Relaxed structures: Pnma Ni2Si(100) on P4/nmm BaHBr(001)

4 cells of Ni2Si(100) on 5 of BaHBr(001), with [02-1] along [120]; the film is strained by +2.1% and −3.4% in the plane and +1.5% along its normal. The learned potential PET-MAD placed the film on the substrate, for up to three pairs of terminations. DFT then relaxed up to 6 Å on each side of the interface, with the rest of the substrate held and the rest of the film rigid, and the same atoms of each slab alone.

The interface (30 Ba, 30 Br, 30 H, 80 Ni and 40 Si atoms), relaxed in r2SCAN+rVV10:
210
Lattice="4.5178 9.0355 0 -9.0355 4.5178 0 0 0 48" pbc="T T F"
Br -6.778 4.52 7.39
Br -2.26 4.52 7.39
Br 2.258 4.52 7.39
Br -2.26 9.038 7.39
Br 2.258 9.038 7.39
Ba -4.517 2.261 8.563
Ba 0 2.261 8.563
Ba -4.517 6.779 8.563
Ba 0 6.779 8.563
Ba -4.517 11.296 8.563
H 0 0 9.974
H -2.264 2.257 9.974
H -4.518 4.518 9.974
H 0 4.518 9.974
H -6.782 6.775 9.974
H -2.264 6.775 9.974
H 2.254 6.775 9.974
H -4.518 9.035 9.974
H 0 9.035 9.974
H -2.264 11.293 9.974
Ba -6.781 4.521 11.392
Ba -2.264 4.521 11.392
Ba 2.254 4.521 11.392
Ba -2.264 9.038 11.392
Ba 2.254 9.038 11.392
Br -4.518 2.259 12.478
Br 0 2.259 12.478
Br -4.518 6.777 12.478
Br 0 6.777 12.478
Br -4.518 11.294 12.478
Br -6.777 4.518 14.768
Br -2.259 4.518 14.768
Br 2.259 4.518 14.768
Br -2.259 9.036 14.768
Br 2.259 9.036 14.768
Ba -4.518 2.259 15.864
Ba 0 2.259 15.864
Ba -4.518 6.777 15.864
Ba 0 6.777 15.864
Ba -4.518 11.294 15.864
H 0 0 17.292
H -2.259 2.259 17.292
H -4.518 4.518 17.292
H 0 4.518 17.292
H -6.777 6.777 17.292
H -2.259 6.777 17.292
H 2.259 6.777 17.292
H -4.518 9.036 17.292
H 0 9.036 17.292
H -2.259 11.294 17.292
Ba -6.777 4.518 18.72
Ba -2.259 4.518 18.72
Ba 2.259 4.518 18.72
Ba -2.259 9.036 18.72
Ba 2.259 9.036 18.72
Br -4.518 2.259 19.816
Br 0 2.259 19.816
Br -4.518 6.777 19.816
Br 0 6.777 19.816
Br -4.518 11.294 19.816
Br -6.777 4.518 22.106
Br -2.259 4.518 22.106
Br 2.259 4.518 22.106
Br -2.259 9.036 22.106
Br 2.259 9.036 22.106
Ba 0.003 11.254 23.149
Ba -0.013 2.274 23.161
Ba -4.516 6.794 23.225
Ba 0.016 6.763 23.164
Ba -4.515 11.315 23.179
H -0.022 0.024 24.584
H -2.297 2.208 24.598
H -4.5 4.43 24.556
H 0.022 4.541 24.595
H -6.817 6.829 24.556
H -2.206 6.772 24.572
H 0.025 8.98 24.643
H -4.528 9.132 24.637
H -2.226 11.276 24.591
H 2.263 6.779 24.698
Ba -6.725 4.544 25.933
Ba -2.291 4.494 25.973
Ba -2.25 9.008 26.023
Ba -6.758 9.028 26.088
Ba 2.263 9.03 26.082
Br -0.022 2.294 26.774
Br -4.539 6.758 26.751
Br -0.078 6.659 27.04
Br -4.358 11.483 27.017
Br 0.022 11.196 27.066
Ni -0.262 2.659 29.098
Ni -1.307 6.053 29.101
Ni -3.677 12.662 29.128
Ni -2.542 9.457 29.248
Ni -0.056 10.283 29.421
Si -7.62 5.777 29.749
Si -2.389 1.946 29.813
Ni -5.736 4.616 29.81
Si -3.491 5.334 29.754
Ni 1.063 6.853 29.75
Ni -6.836 7.891 29.833
Si -4.64 8.684 29.811
Si 3.224 7.549 29.905
Si -0.759 8.188 29.924
Si 0.395 4.704 29.974
Si -1.867 11.521 30.008
Ni -0.663 0.601 30.479
Ni -1.779 4.037 30.453
Ni -2.851 7.406 30.478
Ni -4.03 10.774 30.605
Ni 1.449 8.95 30.935
Ni -4.12 3.202 30.967
Ni 2.679 5.476 30.957
Ni -5.137 6.64 31
Ni 0.388 2.803 31.471
Ni -7.545 4 31.484
Ni -0.713 6.261 31.491
Ni -1.783 9.664 31.532
Ni -2.007 2.063 32.094
Ni -3.124 5.437 32.088
Ni -4.246 8.819 32.133
Si -5.339 4.717 32.21
Si 1.432 6.973 32.19
Ni 3.639 7.703 32.163
Si -6.464 8.07 32.218
Si 0.317 10.378 32.285
Si -1.32 4.165 32.645
Si -0.208 0.781 32.678
Si -2.454 7.541 32.672
Si -3.599 10.925 32.763
Ni 0.85 4.875 32.907
Ni -7.056 6.009 32.933
Ni -0.275 8.268 32.936
Ni -1.426 11.691 32.923
Ni -3.541 3.432 33.473
Ni -4.666 6.801 33.487
Ni 2.091 9.076 33.466
Ni -5.823 10.184 33.474
Ni -0.189 2.668 33.946
Ni -1.307 6.041 33.948
Ni -2.42 9.424 33.969
Ni -3.568 12.844 33.962
Ni -5.675 4.592 34.561
Ni 1.102 6.851 34.561
Ni -6.804 7.98 34.561
Ni -0.027 10.239 34.561
Si -2.357 1.937 34.778
Si -3.487 5.325 34.778
Si 3.29 7.584 34.778
Si -4.616 8.714 34.778
Si 0.466 4.761 35.168
Si -7.44 5.891 35.168
Si -0.663 8.149 35.168
Si -1.793 11.538 35.168
Ni -0.593 0.638 35.384
Ni -1.722 4.027 35.384
Ni -2.851 7.415 35.384
Ni -3.981 10.803 35.384
Ni -4.1 3.236 35.933
Ni 2.677 5.495 35.933
Ni -5.229 6.624 35.933
Ni 1.547 8.883 35.933
Ni 0.334 2.834 36.414
Ni -7.572 3.963 36.414
Ni -0.796 6.222 36.414
Ni -1.925 9.611 36.414
Ni -2.018 2.048 37.021
Ni -3.148 5.436 37.021
Ni 3.629 7.695 37.021
Ni -4.277 8.825 37.021
Si -5.35 4.703 37.156
Si 1.427 6.962 37.156
Si -6.479 8.091 37.156
Si 0.297 10.35 37.156
Si -0.296 0.741 37.706
Si -1.426 4.129 37.706
Si -2.555 7.518 37.706
Si -3.685 10.906 37.706
Ni 0.779 4.864 37.773
Ni -7.127 5.993 37.773
Ni -0.35 8.252 37.773
Ni -1.48 11.64 37.773
Ni -3.616 3.397 38.384
Ni -4.746 6.786 38.384
Ni 2.031 9.045 38.384
Ni -5.875 10.174 38.384
Ni -0.133 2.68 38.918
Ni -1.262 6.068 38.918
Ni -2.391 9.456 38.918
Ni -3.521 12.845 38.918
Ni -5.752 4.571 39.385
Ni 1.025 6.83 39.385
Ni -6.881 7.96 39.385
Ni -0.105 10.219 39.385
Si -2.516 1.885 39.987
Si -3.646 5.274 39.987
Si 3.131 7.533 39.987
Si -4.775 8.662 39.987
Ni -0.682 0.614 40.087
Ni -1.811 4.002 40.087
Si 0.388 4.736 40.093
Si -7.518 5.865 40.093
Ni -2.941 7.391 40.087
Si -0.742 8.124 40.093
Ni -4.07 10.779 40.087
Si -1.871 11.512 40.093
Ni -4.249 3.188 40.722
Ni 2.527 5.447 40.722
Ni -5.379 6.577 40.722
Ni 1.398 8.836 40.722

The strained slab of Pnma Ni2Si(100) alone (80 Ni and 40 Si atoms), relaxed in r2SCAN+rVV10:
120
Lattice="4.5178 9.0355 0 -9.0355 4.5178 0 0 0 25.6" pbc="T T F"
Ni -0.255 2.632 6.982
Ni -1.385 6.02 6.982
Ni -2.514 9.409 6.982
Ni -3.644 12.797 6.982
Si -2.364 1.929 7.611
Si 0.36 4.719 7.595
Si -3.494 5.317 7.611
Si -7.546 5.849 7.595
Si 3.283 7.576 7.611
Si -0.77 8.108 7.595
Si -4.623 8.706 7.611
Si -1.899 11.496 7.595
Ni -5.706 4.58 7.657
Ni 1.071 6.839 7.657
Ni -6.835 7.968 7.657
Ni -0.058 10.227 7.657
Ni -0.608 0.632 8.305
Ni -1.738 4.02 8.305
Ni -2.867 7.408 8.305
Ni -3.997 10.797 8.305
Ni -4.036 3.254 8.815
Ni 2.741 5.513 8.815
Ni -5.165 6.642 8.815
Ni 1.612 8.901 8.815
Ni 0.439 2.863 9.343
Ni -7.468 3.992 9.343
Ni -0.691 6.251 9.343
Ni -1.82 9.64 9.343
Ni -1.969 2.061 9.924
Ni -3.098 5.449 9.924
Ni 3.679 7.708 9.924
Ni -4.227 8.838 9.924
Si -5.31 4.712 10.047
Si 1.467 6.97 10.047
Si -6.439 8.1 10.047
Si 0.337 10.359 10.047
Si -0.16 0.781 10.489
Si -1.289 4.17 10.489
Si -2.418 7.558 10.489
Si -3.548 10.946 10.489
Ni 0.885 4.894 10.771
Ni -7.021 6.023 10.771
Ni -0.244 8.282 10.771
Ni -1.374 11.67 10.771
Ni -3.5 3.433 11.317
Ni -4.63 6.822 11.317
Ni 2.147 9.081 11.317
Ni -5.759 10.21 11.317
Ni -0.152 2.666 11.799
Ni -1.282 6.054 11.799
Ni -2.411 9.442 11.799
Ni -3.541 12.831 11.799
Ni -5.641 4.599 12.397
Ni 1.136 6.858 12.397
Ni -6.77 7.988 12.397
Ni 0.007 10.246 12.397
Si -2.323 1.945 12.614
Si -3.453 5.333 12.614
Si 3.324 7.592 12.614
Si -4.582 8.721 12.614
Si 0.5 4.769 13.004
Si -7.406 5.898 13.004
Si -0.629 8.157 13.004
Si -1.759 11.545 13.004
Ni -0.559 0.646 13.22
Ni -1.688 4.034 13.22
Ni -2.817 7.423 13.22
Ni -3.947 10.811 13.22
Ni -4.066 3.243 13.769
Ni 2.711 5.502 13.769
Ni -5.195 6.632 13.769
Ni 1.581 8.89 13.769
Ni 0.368 2.841 14.25
Ni -7.538 3.971 14.25
Ni -0.762 6.229 14.25
Ni -1.891 9.618 14.25
Ni -1.984 2.055 14.858
Ni -3.114 5.444 14.858
Ni 3.663 7.703 14.858
Ni -4.243 8.832 14.858
Si -5.316 4.71 14.992
Si 1.461 6.969 14.992
Si -6.446 8.098 14.992
Si 0.331 10.357 14.992
Si -0.262 0.748 15.542
Si -1.392 4.136 15.542
Si -2.521 7.525 15.542
Si -3.651 10.913 15.542
Ni 0.813 4.871 15.609
Ni -7.093 6 15.609
Ni -0.316 8.259 15.609
Ni -1.446 11.648 15.609
Ni -3.582 3.405 16.22
Ni -4.712 6.793 16.22
Ni 2.065 9.052 16.22
Ni -5.841 10.181 16.22
Ni -0.099 2.687 16.754
Ni -1.228 6.075 16.754
Ni -2.358 9.464 16.754
Ni -3.487 12.852 16.754
Ni -5.718 4.579 17.222
Ni 1.059 6.838 17.222
Ni -6.847 7.967 17.222
Ni -0.071 10.226 17.222
Si -2.482 1.893 17.823
Si -3.612 5.281 17.823
Si 3.165 7.54 17.823
Si -4.741 8.669 17.823
Ni -0.648 0.621 17.923
Ni -1.777 4.009 17.923
Si 0.422 4.743 17.929
Si -7.484 5.872 17.929
Ni -2.907 7.398 17.923
Si -0.708 8.131 17.929
Ni -4.036 10.786 17.923
Si -1.837 11.52 17.929
Ni -4.215 3.196 18.558
Ni 2.561 5.455 18.558
Ni -5.345 6.584 18.558
Ni 1.432 8.843 18.558

The interface (30 Ba, 30 Br, 30 H, 80 Ni and 40 Si atoms), relaxed in r2SCAN+rVV10:
210
Lattice="4.5178 9.0355 0 -9.0355 4.5178 0 0 0 46.08" pbc="T T F"
Br -6.778 4.52 6.554
Br -2.26 4.52 6.554
Br 2.258 4.52 6.554
Br -2.26 9.038 6.554
Br 2.258 9.038 6.554
Ba -4.517 2.261 7.727
Ba 0 2.261 7.727
Ba -4.517 6.779 7.727
Ba 0 6.779 7.727
Ba -4.517 11.296 7.727
H 0 0 9.138
H -2.264 2.257 9.139
H -4.518 4.518 9.138
H 0 4.518 9.138
H -6.782 6.775 9.139
H -2.264 6.775 9.139
H 2.254 6.775 9.139
H -4.518 9.035 9.138
H 0 9.035 9.138
H -2.264 11.293 9.139
Ba -6.781 4.521 10.556
Ba -2.264 4.521 10.556
Ba 2.254 4.521 10.556
Ba -2.264 9.038 10.556
Ba 2.254 9.038 10.556
Br -4.518 2.259 11.642
Br 0 2.259 11.642
Br -4.518 6.777 11.642
Br 0 6.777 11.642
Br -4.518 11.294 11.642
Br -6.777 4.518 13.932
Br -2.259 4.518 13.932
Br 2.259 4.518 13.932
Br -2.259 9.036 13.932
Br 2.259 9.036 13.932
Ba -4.518 2.259 15.029
Ba 0 2.259 15.029
Ba -4.518 6.777 15.029
Ba 0 6.777 15.029
Ba -4.518 11.294 15.029
H 0 0 16.456
H -2.259 2.259 16.456
H -4.518 4.518 16.456
H 0 4.518 16.456
H -6.777 6.777 16.456
H -2.259 6.777 16.456
H 2.259 6.777 16.456
H -4.518 9.036 16.456
H 0 9.036 16.456
H -2.259 11.294 16.456
Ba -6.777 4.518 17.884
Ba -2.259 4.518 17.884
Ba 2.259 4.518 17.884
Ba -2.259 9.036 17.884
Ba 2.259 9.036 17.884
Br -4.518 2.259 18.981
Br 0 2.259 18.981
Br -4.518 6.777 18.981
Br 0 6.777 18.981
Br -4.518 11.294 18.981
Br -6.777 4.518 21.271
Br -2.259 4.518 21.271
Br 2.259 4.518 21.271
Br -2.259 9.036 21.271
Br 2.259 9.036 21.271
Ba -4.524 6.796 22.34
Ba 0.011 11.277 22.344
Ba -0.008 2.273 22.354
Ba -0.001 6.769 22.393
Ba -4.524 11.299 22.378
H -4.503 4.527 23.715
H -6.762 6.838 23.744
H 4.481 9.049 23.729
H -2.224 11.263 23.742
H -2.283 2.231 23.765
H 0.015 4.523 23.759
H -2.316 6.787 23.792
H -4.523 9.042 23.847
H 0.006 9.022 23.837
H 2.264 6.781 23.859
Ba -6.753 4.545 25.092
Ba -2.296 4.494 25.192
Ba -2.26 9.03 25.239
Ba -6.766 9.04 25.309
Ba 2.266 9.046 25.294
Br 0 2.268 25.92
Br -4.513 2.33 26.138
Br -0.089 6.676 26.121
Br -4.375 11.437 26.108
Br -4.623 6.684 26.221
Ni -0.977 5.824 28.229
Ni -3.638 12.336 28.241
Ni -0.127 2.293 28.254
Ni -2.347 9.064 28.403
Ni -4.291 2.776 28.516
Ni -5.391 6.176 28.489
Ni 2.5 5.013 28.725
Ni 1.376 8.456 28.687
Si -7.604 5.386 29.09
Si -2.523 1.534 29.223
Si 0.358 4.306 29.197
Si -1.966 11.11 29.213
Ni -1.897 3.679 29.318
Si -3.758 4.84 29.307
Si 3.1 7.118 29.294
Si -0.773 7.751 29.309
Ni -2.98 6.923 29.397
Si -4.816 8.202 29.353
Ni 3.727 9.224 29.408
Ni -4.17 10.292 29.471
Ni -5.882 4.146 29.861
Ni -6.996 7.457 29.878
Ni -0.198 9.831 29.927
Ni 0.972 6.415 29.967
Ni -0.301 2.259 30.603
Ni -1.327 5.644 30.61
Ni -3.654 12.395 30.612
Ni -2.512 8.99 30.72
Ni -3.687 2.977 30.939
Ni -4.831 6.355 30.966
Ni 1.961 8.626 31.069
Ni -5.954 9.754 31.092
Ni -7.253 5.553 31.516
Ni 0.683 4.423 31.566
Ni -0.438 7.826 31.629
Ni -1.583 11.214 31.561
Si -0.415 0.315 31.804
Si -1.55 3.708 31.793
Si -2.666 7.049 31.814
Si -3.795 10.476 31.836
Si -5.447 4.284 32.097
Si -6.56 7.654 32.106
Si 0.224 9.938 32.144
Si 1.35 6.529 32.189
Ni -2.14 1.63 32.493
Ni -3.287 4.984 32.48
Ni 3.515 7.267 32.508
Ni -4.392 8.371 32.49
Ni 0.296 2.417 33.018
Ni -0.855 5.793 33.032
Ni -3.09 12.598 33.019
Ni -1.958 9.212 33.066
Ni -4.329 2.778 33.461
Ni 2.458 5.001 33.506
Ni -5.46 6.149 33.46
Ni 1.328 8.423 33.503
Ni -1.885 3.576 34.117
Ni -3.015 6.965 34.117
Ni 3.762 9.223 34.117
Ni -4.144 10.353 34.117
Si 0.303 4.31 34.334
Si -7.603 5.439 34.334
Si -0.827 7.698 34.334
Si -1.956 11.086 34.334
Si -2.521 1.487 34.724
Si -3.65 4.875 34.724
Si 3.126 7.134 34.724
Si -4.78 8.263 34.724
Ni -5.844 4.138 34.95
Ni 0.933 6.397 34.95
Ni -6.973 7.526 34.95
Ni -0.196 9.785 34.95
Ni -0.312 2.22 35.498
Ni -1.441 5.608 35.498
Ni -2.571 8.996 35.498
Ni -3.7 12.385 35.498
Ni -3.779 2.949 35.949
Ni -4.909 6.337 35.949
Ni 1.868 8.596 35.949
Ni -6.038 9.725 35.949
Ni 0.662 4.428 36.611
Ni -7.244 5.557 36.611
Ni -0.467 7.816 36.611
Ni -1.597 11.205 36.611
Si -0.403 0.308 36.746
Si -1.533 3.696 36.746
Si -2.662 7.084 36.746
Si -3.792 10.473 36.746
Ni -2.159 1.605 37.276
Si -5.504 4.255 37.262
Ni -3.288 4.994 37.276
Si 1.272 6.514 37.262
Ni 3.488 7.253 37.276
Si -6.634 7.644 37.262
Ni -4.418 8.382 37.276
Si 0.143 9.902 37.262
Ni 0.166 2.38 38.002
Ni -0.964 5.768 38.002
Ni -2.093 9.156 38.002
Ni -3.223 12.545 38.002
Ni -4.108 2.84 38.447
Ni -5.238 6.228 38.447
Ni 1.539 8.487 38.447
Ni -6.367 9.616 38.447
Ni -1.83 3.598 39.016
Ni -2.96 6.987 39.016
Ni 3.817 9.245 39.016
Ni -4.089 10.375 39.016
Si 0.366 4.329 39.167
Si -7.54 5.458 39.167
Si -0.763 7.717 39.167
Si -1.893 11.105 39.167
Si -2.502 1.492 39.57
Ni -5.803 4.156 39.599
Si -3.631 4.88 39.57
Ni 0.974 6.415 39.599
Si 3.146 7.139 39.57
Ni -6.932 7.544 39.599
Si -4.761 8.268 39.57
Ni -0.155 9.803 39.599

The strained slab of Pnma Ni2Si(100) alone (80 Ni and 40 Si atoms), relaxed in r2SCAN+rVV10:
120
Lattice="4.5178 9.0355 0 -9.0355 4.5178 0 0 0 25.6" pbc="T T F"
Ni -0.117 2.29 7.127
Ni -1.245 5.678 7.127
Ni -2.375 9.066 7.126
Ni -3.502 12.456 7.127
Ni -4.273 2.788 7.44
Ni 2.503 5.047 7.44
Ni -5.402 6.175 7.44
Ni 1.375 8.432 7.44
Si -2.53 1.484 7.985
Si 0.338 4.323 7.958
Si -3.661 4.873 7.996
Si -7.568 5.454 7.958
Si 3.114 7.131 8.002
Si -0.791 7.712 7.958
Si -4.79 8.262 7.987
Si -1.92 11.1 7.958
Ni -1.888 3.581 8.243
Ni -3.018 6.97 8.243
Ni 3.76 9.229 8.243
Ni -4.146 10.358 8.243
Ni -5.849 4.144 8.693
Ni 0.927 6.402 8.694
Ni -6.976 7.533 8.693
Ni -0.199 9.792 8.693
Ni -0.255 2.243 9.487
Ni -1.387 5.631 9.488
Ni -2.514 9.02 9.487
Ni -3.645 12.408 9.488
Ni -3.67 2.988 9.854
Ni -4.8 6.375 9.854
Ni 1.978 8.634 9.854
Ni -5.929 9.764 9.854
Ni 0.693 4.442 10.347
Ni -7.213 5.572 10.346
Ni -0.436 7.831 10.347
Ni -1.566 11.219 10.346
Si -0.393 0.316 10.648
Si -1.522 3.703 10.648
Si -2.652 7.092 10.648
Si -3.781 10.479 10.648
Si -5.407 4.291 10.917
Si 1.37 6.55 10.918
Si -6.536 7.679 10.917
Si 0.241 9.938 10.917
Ni -2.122 1.621 11.331
Ni -3.251 5.009 11.331
Ni 3.526 7.268 11.33
Ni -4.381 8.397 11.331
Ni 0.336 2.442 11.865
Ni -0.794 5.83 11.865
Ni -1.923 9.218 11.865
Ni -3.053 12.607 11.865
Ni -4.312 2.772 12.306
Ni 2.465 5.031 12.306
Ni -5.442 6.16 12.306
Ni 1.335 8.42 12.306
Ni -1.866 3.587 12.948
Ni -2.995 6.975 12.948
Ni 3.782 9.234 12.948
Ni -4.124 10.364 12.948
Si 0.322 4.32 13.165
Si -7.584 5.45 13.165
Si -0.807 7.709 13.165
Si -1.937 11.097 13.165
Si -2.501 1.497 13.555
Si -3.631 4.886 13.555
Si 3.146 7.144 13.555
Si -4.76 8.274 13.555
Ni -5.824 4.149 13.781
Ni 0.953 6.407 13.781
Ni -6.954 7.537 13.781
Ni -0.177 9.796 13.781
Ni -0.293 2.23 14.329
Ni -1.422 5.619 14.329
Ni -2.551 9.007 14.329
Ni -3.681 12.395 14.329
Ni -3.76 2.959 14.779
Ni -4.889 6.348 14.779
Ni 1.888 8.607 14.779
Ni -6.019 9.736 14.779
Ni 0.682 4.439 15.441
Ni -7.224 5.568 15.441
Ni -0.448 7.827 15.441
Ni -1.577 11.215 15.441
Si -0.384 0.318 15.577
Si -1.513 3.707 15.577
Si -2.643 7.095 15.577
Si -3.772 10.483 15.577
Ni -2.14 1.616 16.107
Si -5.485 4.266 16.092
Ni -3.269 5.004 16.107
Si 1.292 6.525 16.092
Ni 3.508 7.263 16.107
Si -6.614 7.654 16.092
Ni -4.398 8.393 16.107
Si 0.162 9.913 16.092
Ni 0.185 2.39 16.833
Ni -0.944 5.779 16.833
Ni -2.074 9.167 16.833
Ni -3.203 12.555 16.833
Ni -4.089 2.85 17.277
Ni -5.218 6.238 17.277
Ni 1.559 8.497 17.277
Ni -6.347 9.627 17.277
Ni -1.811 3.609 17.847
Ni -2.94 6.997 17.847
Ni 3.836 9.256 17.847
Ni -4.07 10.386 17.847
Si 0.386 4.339 17.998
Si -7.52 5.469 17.998
Si -0.744 7.728 17.998
Si -1.873 11.116 17.998
Si -2.482 1.502 18.401
Ni -5.783 4.166 18.43
Si -3.612 4.891 18.401
Ni 0.994 6.425 18.43
Si 3.165 7.15 18.401
Ni -6.913 7.555 18.43
Si -4.741 8.279 18.401
Ni -0.136 9.813 18.43

The interface (30 Ba, 30 Br, 30 H, 80 Ni and 40 Si atoms), relaxed in r2SCAN+rVV10:
210
Lattice="4.5178 9.0355 0 -9.0355 4.5178 0 0 0 48" pbc="T T F"
Br -6.778 4.52 7.333
Br -2.26 4.52 7.333
Br 2.258 4.52 7.333
Br -2.26 9.038 7.333
Br 2.258 9.038 7.333
Ba -4.517 2.261 8.506
Ba 0 2.261 8.506
Ba -4.517 6.779 8.506
Ba 0 6.779 8.506
Ba -4.517 11.296 8.506
H 0 0 9.917
H -2.264 2.257 9.917
H -4.518 4.518 9.917
H 0 4.518 9.917
H -6.782 6.775 9.917
H -2.264 6.775 9.917
H 2.254 6.775 9.917
H -4.518 9.035 9.917
H 0 9.035 9.917
H -2.264 11.293 9.917
Ba -6.781 4.521 11.335
Ba -2.264 4.521 11.335
Ba 2.254 4.521 11.335
Ba -2.264 9.038 11.335
Ba 2.254 9.038 11.335
Br -4.518 2.259 12.421
Br 0 2.259 12.421
Br -4.518 6.777 12.421
Br 0 6.777 12.421
Br -4.518 11.294 12.421
Br -6.777 4.518 14.711
Br -2.259 4.518 14.711
Br 2.259 4.518 14.711
Br -2.259 9.036 14.711
Br 2.259 9.036 14.711
Ba -4.518 2.259 15.807
Ba 0 2.259 15.807
Ba -4.518 6.777 15.807
Ba 0 6.777 15.807
Ba -4.518 11.294 15.807
H 0 0 17.235
H -2.259 2.259 17.235
H -4.518 4.518 17.235
H 0 4.518 17.235
H -6.777 6.777 17.235
H -2.259 6.777 17.235
H 2.259 6.777 17.235
H -4.518 9.036 17.235
H 0 9.036 17.235
H -2.259 11.294 17.235
Ba -6.777 4.518 18.663
Ba -2.259 4.518 18.663
Ba 2.259 4.518 18.663
Ba -2.259 9.036 18.663
Ba 2.259 9.036 18.663
Br -4.518 2.259 19.759
Br 0 2.259 19.759
Br -4.518 6.777 19.759
Br 0 6.777 19.759
Br -4.518 11.294 19.759
Br -6.777 4.518 22.049
Br -2.259 4.518 22.049
Br 2.259 4.518 22.049
Br -2.259 9.036 22.049
Br 2.259 9.036 22.049
Ba 0.014 2.232 23.145
Ba -4.518 2.293 23.131
Ba -4.522 6.779 23.132
Ba -4.51 11.273 23.108
Ba -0.001 6.731 23.158
H -0.012 9.053 24.437
H -2.264 2.279 24.5
H 2.301 6.688 24.498
H -2.285 6.756 24.513
H -4.543 9.023 24.546
H -2.259 11.348 24.547
H -4.469 13.498 24.519
H 0.005 4.425 24.588
H -4.524 4.568 24.62
H -6.746 6.742 24.65
Ba 2.227 8.988 25.802
Ba -2.223 9.067 25.875
Ba -2.259 4.515 26.017
Ba -6.753 4.493 26.067
Ba -6.795 8.982 26.061
Br 0.031 6.798 26.697
Br -0.171 2.048 26.9
Br 0.061 11.228 26.937
Br -4.577 11.251 26.881
Br -4.325 6.968 27.085
Ni -3.25 7.785 29.299
Ni -4.329 11.238 29.32
Ni -0.845 1.109 29.369
Ni -2.04 4.436 29.545
Si 0.115 5.163 29.498
Si -7.628 6.37 29.541
Si -1.078 8.517 29.513
Si -2.159 11.958 29.539
Si -2.573 2.366 29.986
Ni 1.951 3.972 29.988
Ni -5.956 4.977 30.036
Si -3.76 5.736 30.024
Ni 0.819 7.305 30.047
Si 3.061 8.077 29.96
Si -4.871 9.161 29.987
Ni -0.321 10.645 30.004
Ni -2.664 9.885 30.549
Ni -0.317 3.118 30.642
Ni -8.288 4.275 30.613
Ni -1.509 6.518 30.596
Ni -3.983 3.756 31.088
Ni 2.791 6.103 31.062
Ni -5.15 7.179 31.075
Ni 1.652 9.455 31.052
Si -0.654 1.154 31.821
Ni 0.437 5.286 31.786
Ni -7.471 6.395 31.829
Si -2.939 7.916 31.78
Ni -0.715 8.658 31.78
Si -4.054 11.323 31.783
Ni -1.832 12.041 31.79
Si -1.753 4.526 31.887
Si -5.703 5.099 32.312
Si 1.056 7.376 32.308
Si -6.838 8.504 32.277
Si -0.067 10.748 32.275
Ni -2.387 2.437 32.52
Ni -3.513 5.828 32.506
Ni 3.246 8.113 32.504
Ni -4.655 9.236 32.493
Ni -0.026 3.244 33.144
Ni -7.945 4.35 33.131
Ni -1.167 6.621 33.121
Ni -2.305 10.011 33.104
Ni -4.553 3.598 33.583
Ni 2.231 5.873 33.569
Ni -5.68 7.009 33.581
Ni 1.086 9.265 33.575
Ni -1.018 1.022 34.145
Ni -3.279 7.802 34.125
Ni -4.411 11.188 34.129
Ni -2.151 4.409 34.168
Si 0.045 5.147 34.377
Si -7.86 6.266 34.377
Si -1.093 8.533 34.372
Si -2.219 11.911 34.377
Si -2.78 2.325 34.783
Si -3.91 5.713 34.783
Si 2.867 7.972 34.783
Si -5.039 9.102 34.783
Ni 1.808 3.85 34.999
Ni -6.098 4.979 34.999
Ni 0.679 7.238 34.999
Ni -0.451 10.626 34.999
Ni -0.582 3.035 35.604
Ni -1.711 6.424 35.604
Ni -2.841 9.812 35.604
Ni -3.97 13.2 35.604
Ni -3.985 3.804 36.032
Ni 2.792 6.062 36.032
Ni -5.114 7.192 36.032
Ni 1.663 9.451 36.032
Ni 0.39 5.255 36.62
Ni -7.516 6.384 36.62
Ni -0.739 8.643 36.62
Ni -1.868 12.031 36.62
Si -0.658 1.137 36.9
Si -1.788 4.525 36.9
Si -2.917 7.913 36.9
Si -4.047 11.302 36.9
Si -5.789 5.079 37.289
Si 0.988 7.338 37.289
Si -6.918 8.467 37.289
Si -0.141 10.726 37.289
Ni -2.439 2.43 37.502
Ni -3.568 5.818 37.502
Ni 3.208 8.077 37.502
Ni -4.698 9.206 37.502
Ni -0.035 3.23 38.067
Ni -7.941 4.359 38.067
Ni -1.165 6.618 38.067
Ni -2.294 10.006 38.067
Ni -4.488 3.631 38.428
Ni 2.289 5.89 38.428
Ni -5.617 7.019 38.428
Ni 1.16 9.278 38.428
Ni -1.055 1.009 39.147
Ni -2.185 4.397 39.147
Ni -3.314 7.785 39.147
Ni -4.444 11.174 39.147
Ni 1.771 3.835 39.703
Ni -6.135 4.964 39.703
Ni 0.641 7.223 39.703
Ni -0.488 10.611 39.703
Si -0.032 5.117 39.775
Si -7.938 6.246 39.775
Si -1.161 8.505 39.775
Si -2.291 11.893 39.775
Si -2.781 2.317 39.866
Si -3.91 5.705 39.866
Si 2.866 7.964 39.866
Si -5.04 9.093 39.866
Ni -0.627 3.033 40.448
Ni -1.757 6.421 40.448
Ni -2.886 9.809 40.448
Ni -4.016 13.197 40.448
Ni -4.297 3.694 40.769
Ni 2.48 5.953 40.769
Ni -5.426 7.082 40.769
Ni 1.35 9.341 40.769
